Relaxed structures from a DFT study of these cases:
- dimethylbis(methylcyclopentadienyl)hafnium adsorbed on a full inhibitor layer of butanethiol (bound by BuSH + OH* → C4H9S* + H2O; 3.3 per nm²) on amorphous HfO2 with 6.7 OH per nm²
- the reaction [C4H9S]* + Hf(MeCp)2Me2 → Me* + [C4H9S]Hf(MeCp)2Me (Hf(MeCp)2Me2 = dimethylbis(methylcyclopentadienyl)hafnium) at a full inhibitor layer of butanethiol (bound by BuSH + OH* → C4H9S* + H2O; 3.3 per nm²) on amorphous HfO2 with 6.7 OH per nm²
- the reaction O-H* + Hf(MeCp)2Me2 → O-Hf(MeCp)2Me* + CH4 (Hf(MeCp)2Me2 = dimethylbis(methylcyclopentadienyl)hafnium) at a full inhibitor layer of butanethiol (bound by BuSH + OH* → C4H9S* + H2O; 3.3 per nm²) on amorphous HfO2 with 6.7 OH per nm²
- the reaction O-H* + Hf(MeCp)2Me2 → O-Hf(MeCp)Me2* + MeCpH (Hf(MeCp)2Me2 = dimethylbis(methylcyclopentadienyl)hafnium) at a full inhibitor layer of butanethiol (bound by BuSH + OH* → C4H9S* + H2O; 3.3 per nm²) on amorphous HfO2 with 6.7 OH per nm²
- dimethylbis(methylcyclopentadienyl)hafnium adsorbed on a full inhibitor layer of butanethiol (bound by BuSH + OH* → C4H9S* + H2O; 3.3 per nm²), less one molecule per cell, on amorphous HfO2 with 6.7 OH per nm²
- the reaction O-H* + Hf(MeCp)2Me2 → O-Hf(MeCp)2Me* + CH4 (Hf(MeCp)2Me2 = dimethylbis(methylcyclopentadienyl)hafnium) at a full inhibitor layer of butanethiol (bound by BuSH + OH* → C4H9S* + H2O; 3.3 per nm²), less one molecule per cell, on amorphous HfO2 with 6.7 OH per nm²
- the reaction [C4H9S]* + Hf(MeCp)2Me2 → Me* + [C4H9S]Hf(MeCp)2Me (Hf(MeCp)2Me2 = dimethylbis(methylcyclopentadienyl)hafnium) at a full inhibitor layer of butanethiol (bound by BuSH + OH* → C4H9S* + H2O; 3.3 per nm²), less one molecule per cell, on amorphous HfO2 with 6.7 OH per nm²
- the reaction O-H* + Hf(MeCp)2Me2 → O-Hf(MeCp)Me2* + MeCpH (Hf(MeCp)2Me2 = dimethylbis(methylcyclopentadienyl)hafnium) at a full inhibitor layer of butanethiol (bound by BuSH + OH* → C4H9S* + H2O; 3.3 per nm²), less one molecule per cell, on amorphous HfO2 with 6.7 OH per nm²

They can include metastable forms and reference structures, such as a clean host or a free molecule. Learned potentials proposed many of the starting structures, and made any amorphous part.

A slab (C30H66Hf29O59S4), relaxed in r2SCAN+rVV10 with the first 49 atoms held:
188
Lattice="11.0452 0 0 -0.3012 10.8186 0 0 0 35" pbc="T T F"
H 3.936 6.808 6
O 4.147 7.473 6.655
H 0.503 1.544 7.021
H 2.618 3.776 7.005
O 1.034 0.885 7.479
O 1.971 3.436 7.627
H 6.892 8.544 7.691
O 1.544 9.102 7.869
O 9.528 8.735 8.066
Hf 3.057 7.979 8.209
H 4.377 10.627 8.22
O 2.018 6.307 8.3
O 4.565 9.685 8.311
O 6.901 8.257 8.61
Hf -0.088 9.996 8.559
O 10.165 4.413 8.75
Hf 2.333 1.742 8.914
O 4.261 1.958 8.916
Hf 1.026 4.792 8.981
H 6.879 6.044 8.958
O 9.872 0.572 9.287
O 6.962 5.309 9.578
O 7.571 2.533 9.751
Hf 8.725 8.243 9.782
O 1.72 0.124 9.932
Hf 5.617 9.168 10.042
O 1.548 3.061 10.13
Hf 8.717 4.309 10.109
O 3.958 7.954 10.117
Hf 5.618 2.347 10.356
O 9.403 6.454 10.389
O 10.53 9.066 10.431
O 5.564 0.263 10.567
Hf 8.797 1.012 10.78
O 7.66 9.826 10.836
O 0.983 5.385 10.872
O 5.046 4.194 10.951
O 6.887 7.56 10.973
O 9.74 2.813 11.216
Hf 6.206 5.764 11.69
O 1.466 8.172 11.661
Hf 0.733 10.249 11.7
Hf -0.152 6.857 11.828
Hf 0.517 3.438 11.92
O 7.726 4.499 11.956
O 4.279 2.079 12.061
O 6.846 1.814 12.203
Hf 3.387 7.977 12.179
O 5.192 9.052 12.168
O 9.965 0.188 12.263
O 1.004 1.499 12.357
O 4.176 6.15 12.358
O 10.279 5.032 12.605
O 2.801 10.184 12.591
Hf 5.131 0.316 12.682
Hf 7.373 8.716 12.738
Hf 4.023 3.962 12.801
O 9.394 8.116 12.797
O 2.039 4.135 13.183
O 6.811 6.873 13.402
O 6.658 10.449 13.543
Hf 7.377 3.183 13.6
O 5.773 4.391 13.613
O 0.424 9.895 13.71
O 0.4 6.846 13.903
Hf 10.773 1.07 13.992
O 8.836 1.796 14.29
O -0.031 3.14 14.255
O 3.048 8.065 14.269
O 3.787 2.769 14.532
O 4.419 0.151 14.644
Hf 10.28 5.126 14.585
Hf 10.131 8.611 14.737
Hf 2.225 10.082 14.744
O 8.279 4.744 14.81
O 7.894 8.704 14.916
O 6.455 1.925 15.044
O 1.57 1.159 15.053
Hf 1.926 3.312 15.138
Hf 7.876 0.255 15.16
H 4.887 7.523 15.212
Hf 7.501 6.658 15.27
O 3.31 5.214 15.431
Hf 1.893 6.82 15.407
O 9.575 10.533 15.352
O 9.518 6.833 15.595
O 0.829 5.028 15.833
O 0.917 8.591 15.816
O 5.476 7.08 15.851
Hf 4.62 1.704 15.993
O 5.335 3.593 16.825
H 6.299 3.577 16.797
O 2.849 2.682 16.931
Hf 4.523 5.528 16.935
H 8.139 3.85 17.119
O 3.004 7.056 17.186
S 3.088 10.441 17.236
H 1.168 0.499 17.447
S 6.762 0.487 17.425
H 10.504 3.171 17.495
H 3.082 7.932 17.598
H 2.915 3.283 17.705
H 9.896 5.585 17.735
S 7.072 5.935 17.739
H 5.547 9.121 17.82
C 8.103 4.445 18.04
H 0.894 8.833 18.067
H 7.292 9.163 18.117
C 1.859 0.044 18.159
C 6.35 9.69 18.291
C 9.517 4.839 18.44
C 10.472 3.649 18.487
H 9.972 10.311 18.56
H 0.438 4.029 18.666
H 7.611 3.856 18.816
C 0.952 9.631 18.81
H 2.127 0.805 18.895
H 4.918 2.903 19.053
H 9.847 7.86 19.074
S 3.52 4.881 19.164
H 9.186 2.084 19.3
H 9.479 5.322 19.421
C 10.593 9.879 19.354
C 10.114 2.611 19.54
H 10.901 1.862 19.619
H 1.609 9.281 19.614
C 6.102 9.858 19.778
C 4.482 3.482 19.87
C 9.962 8.597 19.875
H 5.201 10.464 19.931
H 5.039 8.011 20.117
H 6.778 7.854 20.188
H 6.933 10.418 20.223
H 10.621 10.625 20.156
H 8.976 8.778 20.309
H 6.849 2.231 20.401
H 3.762 2.835 20.382
H 6.215 4.658 20.358
H 9.995 3.081 20.519
C 5.948 8.509 20.477
H 10.589 8.15 20.651
C 5.576 3.908 20.836
H 0.24 5.697 20.791
H 2.113 7.478 20.926
C 6.413 2.713 21.285
H 1.974 3.794 21.411
H 5.757 1.96 21.74
H 5.136 4.405 21.708
H 8.171 3.861 21.83
C -0.151 5.476 21.774
H 1.056 10.002 21.768
H 9.195 6.906 22.013
C 2.41 7.509 21.964
C 5.899 8.645 21.991
H 2.719 10.548 21.979
H 0.993 2.51 22.118
C 7.512 3.103 22.261
C 1.439 3.492 22.313
H 3.225 5.463 22.265
H 5.074 9.29 22.303
C 9.794 6.102 22.41
H 6.827 9.079 22.375
H 8.128 2.246 22.54
H 5.749 7.678 22.473
C 1.896 10.01 22.463
C 0.373 4.486 22.648
C 3.01 6.437 22.675
C 2.329 8.63 22.829
H 2.161 3.364 23.123
H 10.276 9.105 23.104
H 7.094 3.525 23.177
H 1.598 10.581 23.342
C 9.645 5.514 23.684
Hf 0.789 6.755 23.708
C 10.639 4.522 23.83
C 3.28 6.883 23.985
C 10.569 8.58 24.021
C 2.847 8.224 24.082
H 8.92 5.799 24.431
H 9.641 8.3 24.531
H 10.787 3.899 24.699
H 0.041 9.31 24.653
H 3.709 6.298 24.784
H 2.886 8.841 24.968
C 1.005 6.214 25.872
H 1.574 5.295 26.057
H 0.017 6.066 26.321
H 1.508 7.013 26.425

A slab (C30H66Hf29O59S4), relaxed in r2SCAN+rVV10 with the first 49 atoms held:
188
Lattice="11.0452 0 0 -0.3012 10.8186 0 0 0 35" pbc="T T F"
H 3.936 6.808 6
O 4.147 7.473 6.655
H 0.503 1.544 7.021
H 2.618 3.776 7.005
O 1.034 0.885 7.479
O 1.971 3.436 7.627
H 6.892 8.544 7.691
O 1.544 9.102 7.869
O 9.528 8.735 8.066
Hf 3.057 7.979 8.209
H 4.377 10.627 8.22
O 2.018 6.307 8.3
O 4.565 9.685 8.311
O 6.901 8.257 8.61
Hf -0.088 9.996 8.559
O 10.165 4.413 8.75
Hf 2.333 1.742 8.914
O 4.261 1.958 8.916
Hf 1.026 4.792 8.981
H 6.879 6.044 8.958
O 9.872 0.572 9.287
O 6.962 5.309 9.578
O 7.571 2.533 9.751
Hf 8.725 8.243 9.782
O 1.72 0.124 9.932
Hf 5.617 9.168 10.042
O 1.548 3.061 10.13
Hf 8.717 4.309 10.109
O 3.958 7.954 10.117
Hf 5.618 2.347 10.356
O 9.403 6.454 10.389
O 10.53 9.066 10.431
O 5.564 0.263 10.567
Hf 8.797 1.012 10.78
O 7.66 9.826 10.836
O 0.983 5.385 10.872
O 5.046 4.194 10.951
O 6.887 7.56 10.973
O 9.74 2.813 11.216
Hf 6.206 5.764 11.69
O 1.466 8.172 11.661
Hf 0.733 10.249 11.7
Hf -0.152 6.857 11.828
Hf 0.517 3.438 11.92
O 7.726 4.499 11.956
O 4.279 2.079 12.061
O 6.846 1.814 12.203
Hf 3.387 7.977 12.179
O 5.192 9.052 12.168
O 9.964 0.189 12.264
O 1.003 1.499 12.359
O 4.177 6.15 12.358
O 10.279 5.032 12.604
O 2.801 10.185 12.59
Hf 5.125 0.314 12.682
Hf 7.375 8.718 12.736
Hf 4.023 3.962 12.803
O 9.396 8.116 12.799
O 2.038 4.137 13.184
O 6.815 6.873 13.397
O 6.657 10.45 13.543
Hf 7.379 3.182 13.594
O 5.774 4.39 13.615
O 0.425 9.897 13.712
O 0.405 6.841 13.904
Hf 10.773 1.072 13.994
O 8.836 1.796 14.291
O -0.03 3.141 14.254
O 3.045 8.068 14.271
O 3.783 2.764 14.529
O 4.418 0.146 14.647
Hf 10.283 5.126 14.585
Hf 10.133 8.613 14.74
O 8.282 4.746 14.799
Hf 2.221 10.08 14.751
O 7.897 8.707 14.914
O 6.456 1.926 15.043
O 1.568 1.163 15.063
Hf 1.927 3.316 15.137
Hf 7.875 0.254 15.159
H 4.893 7.542 15.201
Hf 7.509 6.661 15.263
O 3.307 5.221 15.418
Hf 1.892 6.818 15.41
O 9.574 10.535 15.353
O 9.523 6.832 15.594
O 0.822 5.019 15.849
O 5.484 7.098 15.839
O 0.918 8.591 15.817
Hf 4.62 1.701 15.993
H 6.294 3.581 16.679
O 5.336 3.604 16.786
O 2.862 2.705 16.938
Hf 4.543 5.541 16.913
H 8.132 3.854 17.008
O 3.008 7.051 17.183
S 3.075 10.444 17.243
S 6.741 0.484 17.42
H 1.287 0.745 17.512
H 3.058 7.916 17.62
H 2.94 3.29 17.718
S 7.091 5.916 17.715
H 5.547 9.09 17.712
H 10.342 2.816 17.804
C 8.008 4.35 17.977
H 9.976 5.238 17.999
H 0.62 9.08 18.026
C 1.903 0.159 18.197
H 7.247 9.187 18.199
C 6.277 9.683 18.265
H 10.293 0.059 18.535
H 7.39 3.713 18.613
C 9.368 4.562 18.611
C 10.087 3.227 18.792
C 0.804 9.833 18.796
H 2.271 0.835 18.971
H 4.988 2.935 19.045
H 9.412 8.479 19.043
H 9.404 2.502 19.25
H 0.976 4.111 19.213
S 3.667 4.957 19.196
C 10.508 10.331 19.334
C 0.295 3.37 19.638
H 9.24 5.056 19.579
H 1.371 9.345 19.598
H 0.838 2.426 19.715
C 5.859 9.847 19.714
C 9.627 9.198 19.84
H 4.885 10.349 19.754
C 4.614 3.538 19.877
H 5.067 7.849 19.942
H 10.978 0.235 20.142
H 8.675 9.576 20.22
H 6.57 10.506 20.225
H 6.886 2.161 20.277
H 6.407 4.659 20.277
H 6.763 7.999 20.343
H 3.897 2.926 20.432
C 5.795 8.506 20.435
H 10.115 8.653 20.647
H 0.039 3.692 20.652
H 1.153 6.094 20.706
C 5.769 3.929 20.787
C 6.583 2.699 21.184
H 8.492 3.685 21.443
C 0.629 6.634 21.482
H 5.939 2.008 21.742
H 2.257 3.998 21.704
H 5.383 4.427 21.681
H 9.735 5.546 21.677
C 5.436 8.664 21.906
C 7.813 3.043 22.01
C 10.383 6.355 21.983
H 4.433 9.085 22.026
H 2.094 8.214 22.055
H 3.665 6.212 22.187
C 1.128 7.752 22.196
H 8.371 2.149 22.296
H 5.467 7.708 22.43
H 6.133 9.34 22.408
C 2.562 4.345 22.68
H 7.546 3.573 22.927
C 3.304 5.527 22.94
C 10.066 7.298 22.99
C 0.135 8.159 23.12
H 8.176 8.231 23.322
H 8.18 6.492 23.607
H 10.289 3.622 23.654
C 8.769 7.403 23.72
Hf 1.006 5.886 23.818
H 0.214 8.981 23.816
C 2.288 3.726 23.92
H 1.724 2.819 24.066
C 3.485 5.647 24.339
C 10.471 4.402 24.401
H 9.509 4.886 24.598
H 4.153 7.679 24.57
H 8.913 7.587 24.787
C 2.841 4.534 24.937
H 5.328 6.461 25.056
C 4.261 6.706 25.05
H 10.775 3.891 25.322
C 1.019 7.033 25.747
H 1.669 7.915 25.744
H 2.774 4.352 26
H 0.009 7.394 25.97
H 3.937 6.801 26.086
H 1.335 6.407 26.589

A slab (C30H66Hf29O59S4), relaxed in r2SCAN+rVV10 with the first 49 atoms held:
188
Lattice="11.0452 0 0 -0.3012 10.8186 0 0 0 35" pbc="T T F"
H 3.936 6.808 6
O 4.147 7.473 6.655
H 0.503 1.544 7.021
H 2.618 3.776 7.005
O 1.034 0.885 7.479
O 1.971 3.436 7.627
H 6.892 8.544 7.691
O 1.544 9.102 7.869
O 9.528 8.735 8.066
Hf 3.057 7.979 8.209
H 4.377 10.627 8.22
O 2.018 6.307 8.3
O 4.565 9.685 8.311
O 6.901 8.257 8.61
Hf -0.088 9.996 8.559
O 10.165 4.413 8.75
Hf 2.333 1.742 8.914
O 4.261 1.958 8.916
Hf 1.026 4.792 8.981
H 6.879 6.044 8.958
O 9.872 0.572 9.287
O 6.962 5.309 9.578
O 7.571 2.533 9.751
Hf 8.725 8.243 9.782
O 1.72 0.124 9.932
Hf 5.617 9.168 10.042
O 1.548 3.061 10.13
Hf 8.717 4.309 10.109
O 3.958 7.954 10.117
Hf 5.618 2.347 10.356
O 9.403 6.454 10.389
O 10.53 9.066 10.431
O 5.564 0.263 10.567
Hf 8.797 1.012 10.78
O 7.66 9.826 10.836
O 0.983 5.385 10.872
O 5.046 4.194 10.951
O 6.887 7.56 10.973
O 9.74 2.813 11.216
Hf 6.206 5.764 11.69
O 1.466 8.172 11.661
Hf 0.733 10.249 11.7
Hf -0.152 6.857 11.828
Hf 0.517 3.438 11.92
O 7.726 4.499 11.956
O 4.279 2.079 12.061
O 6.846 1.814 12.203
Hf 3.387 7.977 12.179
O 5.192 9.052 12.168
O 9.968 0.188 12.26
O 1.005 1.5 12.359
O 4.178 6.151 12.36
O 10.279 5.031 12.608
O 2.801 10.184 12.59
Hf 5.134 0.317 12.68
Hf 7.376 8.715 12.737
Hf 4.022 3.962 12.802
O 9.395 8.116 12.799
O 2.038 4.133 13.184
O 6.818 6.871 13.4
O 6.66 10.448 13.542
Hf 7.38 3.184 13.598
O 5.774 4.392 13.612
O 0.424 9.893 13.71
O 0.398 6.846 13.906
Hf 10.774 1.071 13.991
O 8.837 1.795 14.285
O -0.03 3.139 14.259
O 3.041 8.065 14.267
O 3.787 2.771 14.531
O 4.421 0.158 14.639
Hf 10.279 5.124 14.589
Hf 10.132 8.612 14.742
Hf 2.226 10.085 14.74
O 8.276 4.741 14.823
O 7.895 8.706 14.918
O 6.46 1.927 15.039
O 1.569 1.157 15.059
Hf 1.928 3.31 15.142
Hf 7.876 0.254 15.159
H 4.88 7.515 15.18
Hf 7.503 6.662 15.271
O 9.573 10.536 15.346
O 3.302 5.213 15.425
Hf 1.885 6.824 15.409
O 9.519 6.832 15.598
O 0.825 5.026 15.842
O 5.469 7.082 15.825
O 0.913 8.594 15.828
Hf 4.629 1.708 15.993
H 6.313 3.593 16.743
O 5.351 3.61 16.807
O 2.862 2.67 16.935
Hf 4.523 5.538 16.918
H 8.128 3.9 17.235
O 3.008 7.059 17.177
S 3.134 10.412 17.203
S 6.749 0.509 17.42
H 1.195 0.345 17.566
H 10.464 3.216 17.632
H 3.102 7.938 17.578
H 2.939 3.267 17.711
H 9.902 5.629 17.832
S 7.054 6.004 17.753
H 5.519 9.155 17.843
C 8.079 4.53 18.131
C 1.667 10.775 18.23
H 9.896 10.797 18.164
H 1.055 8.722 18.257
H 9.569 9.066 18.258
H 7.234 9.233 18.273
C 6.279 9.754 18.346
C 9.494 4.909 18.548
C 10.407 3.685 18.626
H 2.245 0.755 18.922
H 0.377 4.024 18.856
H 7.564 3.973 18.915
C 9.758 9.965 18.856
C 1.216 9.529 18.978
H 5.204 3.128 19.13
S 3.524 4.879 19.143
H 9.016 2.174 19.358
H 8.865 10.175 19.444
H 9.464 5.41 19.522
C 9.955 2.652 19.649
H 2.019 9.211 19.653
H 10.7 1.862 19.756
C -0.078 9.751 19.757
C 5.886 10.014 19.791
H 4.904 10.5 19.794
C 4.626 3.626 19.911
H 7.765 7.868 20.067
H 5.241 7.977 20.098
H 6.588 10.725 20.241
H 3.984 2.871 20.374
H 10.778 8.876 20.387
H 0.041 10.601 20.441
H 6.136 5.039 20.483
H 9.813 3.118 20.629
C 5.837 8.733 20.624
H 7.002 2.657 20.766
H 0.934 5.634 20.84
C 5.551 4.237 20.949
C 7.209 8.159 20.962
H 3.145 6.78 21.198
H 2.147 3.345 21.478
H 7.81 8.89 21.512
C 6.485 3.2 21.567
H 7.116 7.268 21.589
H 5.298 8.942 21.552
H 4.954 4.713 21.735
C 0.451 5.474 21.794
H 1.357 8.713 21.813
H 0.767 2.322 21.878
H 8.134 4.553 21.969
H 5.892 2.452 22.105
C 3.071 7.316 22.135
H 10.254 7.313 22.079
C 1.419 3.114 22.258
C 7.507 3.831 22.5
C 10.599 6.359 22.45
C 2.131 8.33 22.46
C 0.619 4.325 22.605
H 8.172 3.087 22.942
H 1.949 2.717 23.125
H 7.016 4.365 23.319
H 4.718 6.434 23.347
C 3.909 7.142 23.259
C 10.212 5.757 23.669
C 10.88 4.518 23.77
Hf 1.606 6.337 23.846
C 2.385 8.783 23.776
H 3.561 4.226 23.945
H 0.672 10.035 24.106
H 2.527 0.028 24.292
C 3.476 8.028 24.27
H 9.547 6.181 24.404
C 1.693 9.908 24.471
H 10.82 3.833 24.603
C 2.924 4.723 24.685
H 2.339 3.944 25.184
H 3.891 8.108 25.264
H 3.597 5.163 25.43
H 1.652 9.751 25.548
H 0.042 7.843 25.738
C 0.799 7.055 25.811
H 0.328 6.215 26.333
H 1.598 7.439 26.453

A slab (C16H46Hf28O59S4), relaxed in r2SCAN+rVV10 with the first 49 atoms held:
153
Lattice="11.0452 0 0 -0.3012 10.8186 0 0 0 30" pbc="T T F"
H 3.936 6.808 6
O 4.147 7.473 6.655
H 0.503 1.544 7.021
H 2.618 3.776 7.005
O 1.034 0.885 7.479
O 1.971 3.436 7.627
H 6.892 8.544 7.691
O 1.544 9.102 7.87
O 9.528 8.735 8.066
Hf 3.057 7.979 8.209
H 4.377 10.627 8.22
O 2.018 6.307 8.3
O 4.565 9.685 8.312
O 6.901 8.257 8.61
Hf -0.088 9.996 8.559
O 10.165 4.413 8.75
Hf 2.333 1.742 8.914
O 4.261 1.958 8.916
Hf 1.026 4.792 8.981
H 6.879 6.044 8.958
O 9.872 0.572 9.287
O 6.962 5.309 9.578
O 7.571 2.533 9.751
Hf 8.725 8.243 9.782
O 1.72 0.124 9.932
Hf 5.617 9.168 10.042
O 1.548 3.061 10.13
Hf 8.717 4.309 10.109
O 3.958 7.954 10.117
Hf 5.618 2.347 10.356
O 9.403 6.454 10.389
O 10.53 9.066 10.431
O 5.564 0.263 10.567
Hf 8.797 1.012 10.78
O 7.66 9.826 10.836
O 0.983 5.385 10.872
O 5.046 4.194 10.951
O 6.887 7.56 10.973
O 9.74 2.813 11.216
Hf 6.206 5.764 11.69
O 1.466 8.172 11.661
Hf 0.733 10.249 11.7
Hf -0.152 6.857 11.828
Hf 0.517 3.438 11.92
O 7.726 4.499 11.956
O 4.279 2.079 12.061
O 6.846 1.814 12.203
Hf 3.387 7.977 12.179
O 5.192 9.052 12.168
O 9.964 0.188 12.263
O 1.003 1.498 12.358
O 4.177 6.15 12.359
O 10.277 5.03 12.604
O 2.801 10.186 12.592
Hf 5.13 0.316 12.682
Hf 7.374 8.716 12.738
Hf 4.023 3.962 12.802
O 9.393 8.117 12.797
O 2.039 4.132 13.185
O 6.815 6.872 13.401
O 6.658 10.449 13.545
Hf 7.378 3.184 13.598
O 5.774 4.392 13.615
O 0.423 9.895 13.71
O 0.399 6.844 13.9
Hf 10.773 1.07 13.992
O 8.835 1.796 14.289
O -0.031 3.139 14.255
O 3.047 8.065 14.265
O 3.788 2.766 14.533
O 4.421 0.149 14.648
Hf 10.281 5.123 14.583
Hf 10.13 8.611 14.737
Hf 2.224 10.081 14.743
O 8.279 4.741 14.814
O 7.894 8.704 14.917
O 6.454 1.929 15.042
O 1.569 1.158 15.056
Hf 1.927 3.308 15.14
Hf 7.875 0.258 15.16
H 4.892 7.525 15.207
Hf 7.504 6.658 15.27
O 3.311 5.21 15.427
Hf 1.893 6.817 15.401
O 9.572 10.534 15.352
O 9.52 6.832 15.593
O 0.83 5.025 15.833
O 5.481 7.084 15.846
O 0.914 8.588 15.814
Hf 4.621 1.704 15.997
O 5.336 3.593 16.833
H 6.299 3.576 16.775
O 2.853 2.673 16.936
Hf 4.526 5.531 16.928
H 8.107 3.84 17.154
O 3.01 7.063 17.165
S 3.091 10.417 17.225
S 6.765 0.51 17.433
H 1.162 0.434 17.499
H 10.409 3.087 17.476
H 3.086 7.938 17.579
H 2.929 3.28 17.705
H 9.915 5.535 17.709
S 7.08 5.95 17.746
H 5.626 9.094 17.683
C 8.095 4.453 18.063
H 0.923 8.774 18.081
C 1.577 10.803 18.191
H 7.277 9.243 18.304
C 6.29 9.714 18.287
C 9.529 4.808 18.43
C 10.444 3.584 18.457
H 0.429 3.931 18.586
H 10.037 10.305 18.694
C 1 9.553 18.842
H 2.151 0.743 18.927
H 7.6 3.887 18.854
H 9.829 7.84 18.931
S 3.5 4.921 19.146
H 5.006 3.015 19.163
H 9.13 2.099 19.37
H 9.544 5.305 19.406
C 10.654 9.779 19.433
C 10.096 2.579 19.546
H 10.845 1.789 19.593
H 1.682 9.182 19.617
H 4.828 10.484 19.65
H 4.698 7.991 19.675
C 5.738 9.874 19.691
C 9.978 8.468 19.814
C 4.527 3.62 19.937
H 6.182 4.928 20.333
H 6.316 7.897 20.327
C 5.416 8.521 20.315
H 8.999 8.637 20.27
H 6.458 10.421 20.312
H 10.715 10.438 20.306
H 3.841 2.972 20.488
H 10.06 3.065 20.524
H 10.585 7.899 20.524
H 6.935 2.539 20.627
C 5.578 4.191 20.875
C 6.482 3.105 21.451
H 5.088 4.74 21.686
C 4.844 8.645 21.719
H 3.933 9.249 21.717
H 8.186 4.396 21.801
H 5.877 2.382 22.01
H 4.594 7.666 22.131
C 7.572 3.675 22.347
H 5.557 9.125 22.394
H 8.231 2.894 22.727
H 7.141 4.196 23.205

A slab (C30H66Hf29O59S4), relaxed in r2SCAN+rVV10 with the first 49 atoms held:
188
Lattice="11.0452 0 0 -0.3012 10.8186 0 0 0 35" pbc="T T F"
H 3.936 6.808 6
O 4.147 7.473 6.655
H 0.503 1.544 7.021
H 2.618 3.776 7.005
O 1.034 0.885 7.479
O 1.971 3.436 7.627
H 6.892 8.544 7.691
O 1.544 9.102 7.869
O 9.528 8.735 8.066
Hf 3.057 7.979 8.209
H 4.377 10.627 8.22
O 2.018 6.307 8.3
O 4.565 9.685 8.311
O 6.901 8.257 8.61
Hf -0.088 9.996 8.559
O 10.165 4.413 8.75
Hf 2.333 1.742 8.914
O 4.261 1.958 8.916
Hf 1.026 4.792 8.981
H 6.879 6.044 8.958
O 9.872 0.572 9.287
O 6.962 5.309 9.578
O 7.571 2.533 9.751
Hf 8.725 8.243 9.782
O 1.72 0.124 9.932
Hf 5.617 9.168 10.042
O 1.548 3.061 10.13
Hf 8.717 4.309 10.109
O 3.958 7.954 10.117
Hf 5.618 2.347 10.356
O 9.403 6.454 10.389
O 10.53 9.066 10.431
O 5.564 0.263 10.567
Hf 8.797 1.012 10.78
O 7.66 9.826 10.836
O 0.983 5.385 10.872
O 5.046 4.194 10.951
O 6.887 7.56 10.973
O 9.74 2.813 11.216
Hf 6.206 5.764 11.69
O 1.466 8.172 11.661
Hf 0.733 10.249 11.7
Hf -0.152 6.857 11.828
Hf 0.517 3.438 11.92
O 7.726 4.499 11.956
O 4.279 2.079 12.061
O 6.846 1.814 12.203
Hf 3.387 7.977 12.179
O 5.192 9.052 12.168
O 9.997 0.164 12.224
O 1.03 1.498 12.369
O 4.16 6.145 12.378
O 10.277 5.046 12.591
O 2.827 10.183 12.616
Hf 5.147 0.336 12.735
Hf 4.001 3.951 12.751
O 9.383 8.112 12.797
Hf 7.354 8.682 12.758
O 2.03 4.159 13.158
O 6.797 6.852 13.426
Hf 7.389 3.173 13.604
O 5.755 4.386 13.597
O 6.644 10.411 13.576
O 0.441 9.872 13.721
Hf 10.724 1.029 13.949
O 0.409 6.884 13.896
O 8.812 1.743 14.25
O 10.946 3.116 14.167
O 3.037 8.081 14.315
O 3.751 2.953 14.572
Hf 10.334 5.143 14.556
O 4.369 0.335 14.675
Hf 10.128 8.586 14.735
Hf 2.275 10.147 14.746
O 8.323 4.728 14.779
O 6.418 1.917 14.946
O 7.913 8.66 14.938
Hf 1.831 3.161 15.04
O 1.469 1.132 15.058
Hf 7.884 0.235 15.178
Hf 7.537 6.602 15.314
O 9.566 10.517 15.336
H 5.452 4.343 15.364
Hf 1.876 6.937 15.507
H 4.911 7.188 15.468
O 9.582 6.801 15.603
O 1.001 4.995 15.665
O 0.897 8.598 15.924
O 5.595 6.768 16.01
Hf 4.72 1.982 16.15
O 5.346 4.028 16.288
O 2.754 2.9 16.84
O 3.156 6.256 16.849
H 8.561 3.977 17.163
S 3.047 10.656 17.186
H 0.965 0.085 17.396
S 6.964 0.955 17.375
H 5.498 9.165 17.434
H 2.381 2.58 17.663
Hf 4.807 5.522 17.688
H 10.352 5.673 17.66
H 10.751 3.082 17.857
S 7.467 6.003 17.878
H 4.256 8 17.882
H 9.727 9.889 17.894
C 1.781 0.004 18.116
C 8.573 4.557 18.089
H 10.116 8.198 18.233
C 5.122 8.548 18.246
C 9.983 5.011 18.447
H 0.92 4.181 18.49
H 1.47 8.713 18.491
C 10.937 3.831 18.643
H 5.911 7.896 18.62
H 1.806 0.928 18.704
S 4.979 3.037 18.735
C 9.862 9.156 18.695
H 8.142 3.919 18.861
H 7.077 9.989 18.932
C 7.07 0.208 19.031
H 4.777 9.171 19.061
C 1.29 9.636 19.051
H 8.902 9.027 19.196
H 6.05 0.222 19.417
H 9.952 5.611 19.364
H 9.002 1.009 19.511
H 2.674 2.793 19.493
O 4.521 5.936 19.591
C -0.101 9.583 19.681
H 2.063 9.685 19.825
H 3.754 0.574 19.878
C 7.998 0.979 19.947
C 3.67 2.713 19.947
H 7.645 2.014 20.02
C 10.784 3.19 20.015
H 0.27 2.238 20.086
H 10.696 10.559 20.117
H 9.737 2.994 20.241
H 1.906 5.179 20.293
H 7.087 4.74 20.351
H -0.086 8.875 20.518
C 3.824 1.362 20.632
H 8.057 7.345 20.594
H 3.718 3.52 20.679
H 1.935 7.799 20.738
H 0.12 3.849 20.799
H 4.837 1.284 21.041
H 5.976 8.576 21.019
C 2.119 5.65 21.24
H 4.274 9 21.183
C 8.045 0.351 21.337
H 8.134 10.15 21.254
C 6.768 4.968 21.355
Hf 4.55 6.189 21.53
C 2.145 7.038 21.471
H 1.962 1.848 21.628
C 5.075 8.384 21.606
H 2.358 0.154 21.685
H 7.022 0.248 21.718
C 8.092 7.164 21.671
C 2.798 1.152 21.759
H 5.507 3.208 21.864
H 9.106 6.827 21.914
H 9.929 1.203 22.007
C 5.893 4.176 22.138
C 7.098 6.13 22.078
H 7.923 8.107 22.191
C 8.886 1.148 22.327
H 8.513 2.171 22.423
C 2.544 5.004 22.424
H 2.618 3.939 22.584
H 5.268 8.751 22.62
C 2.541 7.267 22.817
H 2.862 9.385 22.859
C 3.403 1.33 23.147
H 4.201 0.603 23.314
H 8.867 0.69 23.317
H 3.844 2.323 23.266
C 6.408 6.059 23.321
C 5.695 4.846 23.369
C 2.792 6.009 23.395
C 2.567 8.577 23.526
H 2.657 1.2 23.934
H 1.574 8.816 23.918
H 6.442 6.811 24.096
H 5.087 4.496 24.189
H 3.106 5.846 24.416
H 3.262 8.564 24.367
